Relaxed point defects in Te3Bi3As (R3m)

Each is one defect in a periodic cell, named by the atoms that it adds and removes. Nearby atoms may have rearranged, and its site needn't be the most stable one. Unless it was free, the lattice is the bulk crystal's, which may come from another functional.

Te in place of one As atom (As15Bi48Te49, charge +1), relaxed in r2SCAN+rVV10:
112
Lattice="8.6647 -5.0026 -13.9944 0 10.0051 -13.9944 8.6647 5.0026 13.9944" pbc="T T T"
Bi 8.669 5.007 -21.602
As 8.663 2.506 -20.181
As 6.505 6.243 -20.182
As 10.822 6.244 -20.18
Te 8.683 0.019 -17.915
Te 6.519 3.763 -17.906
Te 10.845 3.764 -17.904
Te 4.359 7.509 -17.915
Te 8.684 7.509 -17.905
Te 13.007 7.512 -17.913
Bi 8.679 -2.479 -16.137
Bi 6.511 1.257 -16.144
Bi 10.837 1.256 -16.145
Bi 4.346 5 -16.145
Bi 8.671 5.001 -16.141
Bi 12.999 5.002 -16.145
Bi 2.194 8.745 -16.141
Bi 6.512 8.747 -16.144
Bi 15.156 8.745 -16.137
Bi 10.835 8.751 -16.144
Te 6.506 -1.243 -13.976
Te 10.837 -1.244 -13.971
Te 4.339 2.504 -13.976
Te 8.67 2.504 -13.977
Te 12.999 2.501 -13.977
Te 2.17 6.253 -13.976
Te 6.501 6.254 -13.979
Te 10.832 6.255 -13.98
Te 15.163 6.255 -13.975
Te 4.341 10.005 -13.973
Te 8.668 10.005 -13.978
Te 12.996 10.003 -13.976
Bi 8.662 0.009 -11.96
Bi 6.503 3.757 -11.962
Bi 10.82 3.758 -11.963
Bi 4.333 7.499 -11.962
Bi 8.658 7.495 -11.964
Bi 12.986 7.497 -11.963
Te 8.649 -2.515 -10.163
Te 2.146 8.748 -10.161
Te 15.152 8.754 -10.162
Te 6.485 1.25 -10.142
Te 10.82 1.249 -10.141
Te 4.322 4.993 -10.142
Te 8.652 4.997 -10.137
Te 12.982 4.994 -10.141
Te 6.486 8.744 -10.141
Te 10.815 8.743 -10.144
Bi 6.533 -1.252 -7.607
Bi 10.798 -1.255 -7.611
Bi 4.348 2.512 -7.619
Bi 8.668 2.504 -7.595
Bi 12.988 2.514 -7.62
Bi 2.183 6.291 -7.605
Bi 6.501 6.256 -7.594
Bi 10.836 6.257 -7.596
Bi 15.156 6.289 -7.61
Bi 4.31 9.98 -7.608
Bi 8.664 9.994 -7.618
Bi 13.021 9.984 -7.609
As 4.362 -0.017 -6.205
As 8.663 -0.003 -6.172
As 12.952 -0.018 -6.205
As 6.496 3.744 -6.179
As 10.833 3.746 -6.181
As 2.174 3.783 -6.204
As 15.154 3.786 -6.205
As 4.333 7.496 -6.168
As 8.663 7.499 -6.182
As 12.994 7.499 -6.174
As 6.464 11.223 -6.205
As 10.855 11.225 -6.206
Te 2.229 1.286 -3.869
Te 6.528 1.266 -3.892
Te 10.848 1.266 -3.896
Te 15.145 1.286 -3.861
Te 4.359 5.016 -3.895
Te 8.685 5.012 -3.905
Te 13.009 5.016 -3.896
Te 6.517 8.756 -3.899
Te 10.847 8.754 -3.896
Te 8.685 12.468 -3.865
Bi 4.371 2.519 -2.108
Bi 8.678 2.509 -2.13
Bi 12.979 2.52 -2.108
Bi 10.835 6.25 -2.131
Bi 6.515 6.25 -2.133
Bi 8.671 9.972 -2.111
Te 0.005 0.003 0.01
Te 6.516 3.758 0.038
Te 10.826 3.761 0.042
Te 8.669 7.493 0.039
Bi 2.146 1.239 2.005
Bi 6.503 1.242 2.03
Bi 10.821 1.24 2.027
Bi 15.173 1.243 2
Bi 4.328 5.011 2.029
Bi 13.002 5.012 2.027
Bi 6.485 8.754 2.027
Bi 10.837 8.751 2.028
Bi 8.658 12.524 2.003
Bi 8.661 5.003 2.06
Te 4.309 2.488 3.845
Te 12.996 2.487 3.836
Te 8.65 10.013 3.842
Te 8.652 2.484 3.857
Te 10.83 6.249 3.853
Te 6.479 6.252 3.856
Bi 6.311 3.647 6.277
Bi 11.013 3.65 6.276
Bi 8.669 7.717 6.28
Te 8.655 4.991 7.727

Bi in place of one Te atom (As16Bi49Te47, charge -1), relaxed in r2SCAN+rVV10:
112
Lattice="8.6647 -5.0026 -13.9944 0 10.0051 -13.9944 8.6647 5.0026 13.9944" pbc="T T T"
Te 8.666 5.003 -27.97
Bi 8.665 5.007 -21.594
As 8.661 2.494 -20.178
As 6.494 6.249 -20.177
As 10.829 6.248 -20.179
Te 8.68 0.012 -17.893
Te 6.51 3.759 -17.899
Te 10.848 3.759 -17.9
Te 4.352 7.512 -17.892
Te 8.681 7.516 -17.9
Te 13.01 7.512 -17.898
Bi 8.671 -2.501 -16.138
Bi 6.493 1.249 -16.132
Bi 10.848 1.249 -16.135
Bi 4.329 4.991 -16.133
Bi 8.669 5.002 -16.136
Bi 13.007 4.994 -16.137
Bi 2.173 8.753 -16.138
Bi 6.509 8.765 -16.133
Bi 10.834 8.764 -16.136
Bi 15.167 8.753 -16.139
Te 6.5 -1.25 -13.977
Te 10.829 -1.248 -13.978
Te 8.665 2.503 -13.974
Te 12.977 2.516 -13.952
Te 2.168 6.255 -13.978
Te 6.501 6.253 -13.974
Te 10.831 6.255 -13.976
Te 15.163 6.255 -13.979
Te 4.332 10.004 -13.978
Te 12.998 10.005 -13.976
Te 4.365 2.52 -13.936
Te 8.668 9.979 -13.949
Bi 8.659 0.011 -11.957
Bi 6.492 3.752 -11.969
Bi 10.83 3.75 -11.972
Bi 4.336 7.497 -11.955
Bi 8.659 7.505 -11.97
Bi 12.983 7.498 -11.957
Te 8.653 -2.508 -10.143
Te 6.483 1.241 -10.138
Te 10.82 1.242 -10.136
Te 4.313 4.995 -10.134
Te 8.658 4.999 -10.115
Te 12.989 4.994 -10.137
Te 15.152 8.749 -10.143
Te 2.152 8.751 -10.142
Te 6.483 8.752 -10.135
Te 10.82 8.751 -10.136
Bi 6.498 -1.246 -7.605
Bi 10.834 -1.247 -7.604
Bi 4.321 2.501 -7.613
Bi 8.67 2.502 -7.632
Bi 13.009 2.5 -7.612
Bi 2.166 6.256 -7.607
Bi 6.503 6.258 -7.64
Bi 10.839 6.258 -7.632
Bi 15.165 6.257 -7.603
Bi 4.335 10.011 -7.607
Bi 8.666 10.023 -7.614
Bi 12.998 10.011 -7.603
As 4.324 -0.005 -6.189
As 8.662 -0.003 -6.194
As 12.996 -0.004 -6.188
As 2.163 3.744 -6.187
As 10.82 3.749 -6.205
As 15.162 3.744 -6.187
As 6.506 3.753 -6.207
As 4.333 7.497 -6.2
As 8.663 7.487 -6.207
As 12.991 7.497 -6.193
As 6.499 11.252 -6.188
As 10.826 11.255 -6.189
Bi 8.677 5.011 -4.163
Te 2.185 1.262 -3.904
Te 6.517 1.259 -3.912
Te 10.843 1.261 -3.911
Te 15.177 1.262 -3.908
Te 4.348 5.016 -3.912
Te 13.008 5.015 -3.911
Te 6.51 8.759 -3.913
Te 10.848 8.76 -3.913
Te 8.68 12.513 -3.907
Bi 8.672 2.584 -2.235
Bi 6.576 6.212 -2.234
Bi 10.763 6.207 -2.24
Bi 4.353 2.509 -2.147
Bi 12.991 2.507 -2.149
Bi 8.669 9.988 -2.15
Te 6.507 3.757 0.016
Te 10.827 3.756 0.017
Te 8.667 7.499 0.019
Bi 2.167 1.255 2.032
Bi 6.5 1.254 2.016
Bi 10.819 1.255 2.016
Bi 15.154 1.254 2.034
Bi 4.335 5.007 2.016
Bi 8.661 5.003 2.026
Bi 12.986 5.004 2.018
Bi 6.495 8.746 2.015
Bi 10.823 8.748 2.017
Bi 8.66 12.498 2.033
Te 4.32 2.496 3.846
Te 12.982 2.494 3.849
Te 8.649 9.997 3.848
Te 8.651 2.49 3.858
Te 6.483 6.249 3.855
Te 10.824 6.25 3.855
Bi 6.498 3.755 6.392
Bi 10.834 3.756 6.388
Bi 8.665 7.511 6.392
As 8.662 4.998 7.806

As in place of one Te atom (As17Bi48Te47, charge -1), relaxed in r2SCAN+rVV10:
112
Lattice="8.6647 -5.0026 -13.9944 0 10.0051 -13.9944 8.6647 5.0026 13.9944" pbc="T T T"
Te 8.668 5.003 -27.972
Bi 8.666 5.007 -21.596
As 8.662 2.494 -20.179
As 6.494 6.249 -20.179
As 10.83 6.25 -20.179
Te 8.685 0.015 -17.89
Te 6.508 3.757 -17.9
Te 10.856 3.755 -17.902
Te 4.354 7.511 -17.892
Te 8.682 7.524 -17.9
Te 13.01 7.512 -17.894
Bi 8.675 -2.497 -16.137
Bi 6.475 1.243 -16.144
Bi 10.874 1.246 -16.141
Bi 4.315 4.977 -16.144
Bi 8.673 5.002 -16.144
Bi 13.025 4.976 -16.145
Bi 2.178 8.751 -16.139
Bi 6.518 8.787 -16.141
Bi 10.829 8.786 -16.144
Bi 15.167 8.752 -16.139
Te 6.503 -1.249 -13.979
Te 10.836 -1.248 -13.979
Te 4.338 2.504 -13.97
Te 8.666 2.496 -13.993
Te 2.167 6.254 -13.981
Te 6.497 6.256 -13.995
Te 10.842 6.259 -13.995
Te 15.166 6.254 -13.981
Te 4.334 10.005 -13.98
Te 8.669 10.007 -13.974
Te 13.001 10.008 -13.978
Bi 8.662 0.008 -11.959
Bi 6.488 3.749 -11.988
Bi 10.833 3.749 -11.994
Bi 4.335 7.498 -11.961
Bi 8.659 7.509 -11.993
Bi 12.985 7.5 -11.961
Te 8.655 4.997 -10.151
Te 8.654 -2.507 -10.143
Te 6.488 1.247 -10.139
Te 10.819 1.246 -10.144
Te 4.322 4.997 -10.139
Te 12.986 4.993 -10.146
Te 2.155 8.75 -10.143
Te 6.486 8.747 -10.143
Te 10.814 8.747 -10.143
Te 15.15 8.749 -10.145
Bi 6.499 -1.244 -7.603
Bi 10.837 -1.244 -7.602
Bi 4.354 2.516 -7.582
Bi 8.671 2.521 -7.599
Bi 12.979 2.519 -7.577
Bi 6.518 6.248 -7.602
Bi 2.169 6.254 -7.604
Bi 10.826 6.252 -7.591
Bi 15.164 6.255 -7.602
Bi 4.338 10.011 -7.603
Bi 8.667 9.984 -7.58
Bi 12.994 10.01 -7.603
As 4.332 -0.005 -6.18
As 8.664 0.002 -6.193
As 12.993 -0.004 -6.177
As 2.166 3.749 -6.178
As 6.521 3.76 -6.163
As 10.805 3.762 -6.154
As 15.159 3.751 -6.176
As 4.337 7.495 -6.197
As 8.664 7.47 -6.158
As 12.992 7.498 -6.19
As 6.497 11.247 -6.178
As 10.829 11.248 -6.177
Te 2.185 1.261 -3.902
Te 6.529 1.29 -3.926
Te 10.841 1.29 -3.925
Te 15.181 1.263 -3.902
Te 4.379 5.005 -3.927
As 8.681 5.009 -3.891
Te 12.981 5.007 -3.923
Te 6.535 8.742 -3.926
Te 10.826 8.737 -3.924
Te 8.681 12.514 -3.904
Bi 8.678 2.677 -2.269
Bi 6.661 6.165 -2.276
Bi 10.685 6.162 -2.266
Bi 4.356 2.508 -2.151
Bi 12.992 2.51 -2.151
Bi 8.67 9.987 -2.153
Te 6.507 3.753 0.021
Te 10.837 3.756 0.026
Te 4.339 7.505 0.019
Te 8.673 7.505 0.023
Bi 6.503 1.249 2.015
Bi 2.17 1.254 2.029
Bi 10.82 1.253 2.017
Bi 15.155 1.255 2.031
Bi 4.336 5.009 2.016
Bi 8.666 5.003 2.03
Bi 12.992 5.009 2.018
Bi 6.496 8.747 2.015
Bi 10.833 8.748 2.015
Bi 8.661 12.499 2.03
Te 4.322 2.496 3.846
Te 12.983 2.496 3.849
Te 8.653 9.998 3.848
Te 8.652 2.492 3.855
Te 6.487 6.249 3.854
Te 10.824 6.25 3.855
Bi 6.497 3.754 6.398
Bi 10.836 3.753 6.394
Bi 8.666 7.513 6.398
As 8.663 4.997 7.808
